Relaxed point defects in TiNb2B6 (P6/mmm)

Each is one defect in a periodic cell, named by the atoms that it adds and removes. Nearby atoms may have rearranged, and its site needn't be the most stable one. Unless it was free, the lattice is the bulk crystal's, which may come from another functional.

One interstitial H atom (B36HNb12Ti6), relaxed in r2SCAN with the lattice free:
55
Lattice="-2.6737 4.6277 -13.1548 -0.0018 -0.003 -19.7329 -2.6708 -4.626 26.3095" pbc="T T T"
Ti -2.686 4.585 -29.611
B -3.546 3.095 -21.391
Nb -2.664 1.539 -19.745
B -0.897 1.524 -18.134
B -3.546 3.096 -18.104
Nb -2.663 1.538 -16.46
B -1.758 -0.006 -14.813
B -4.454 1.524 -14.817
B -3.546 3.096 -14.819
Nb -2.665 1.538 -13.174
B -1.755 0.001 -11.53
B -4.453 1.524 -11.528
B -3.548 3.092 -11.532
Nb -2.663 1.541 -9.881
B -3.572 -0.001 -8.233
B -1.754 -0.002 -8.236
B -4.453 1.525 -8.232
B -3.547 3.094 -8.23
Nb -2.662 -1.546 -6.59
Nb -2.659 1.539 -6.593
B -3.558 -0.024 -4.979
B -1.75 -0.006 -4.952
B -4.455 1.52 -4.996
B -3.535 3.115 -4.969
H -4.471 1.494 -3.574
Nb -2.663 -1.546 -3.305
Nb -2.626 1.54 -3.3
B -4.452 -1.535 -1.658
B -3.569 -0.005 -1.655
B -1.752 -0.004 -1.657
B -4.453 1.524 -1.608
Nb -2.662 -1.548 -0.02
Ti -5.335 -0.004 -0.013
B -4.448 -1.528 1.625
B -3.569 -0.003 1.628
B -1.76 -0.006 1.625
B -4.452 1.526 1.633
Nb -2.66 -1.545 3.274
Ti -5.335 -0.003 3.273
B -3.541 -3.103 4.922
B -4.451 -1.529 4.919
B -3.57 -0.002 4.914
Nb -2.663 -1.542 6.561
Ti -5.333 0 6.56
B -4.457 -1.527 8.202
B -3.571 0.002 8.203
Nb -2.68 -1.513 9.855
Ti -5.334 -0.001 9.851
B -3.546 -3.102 11.5
B -4.454 -1.528 11.498
Ti -5.336 -0.005 13.14
B -3.544 -3.101 14.783
B -4.452 -1.536 14.78
B -3.543 -3.102 18.068
B -3.539 -3.101 21.358
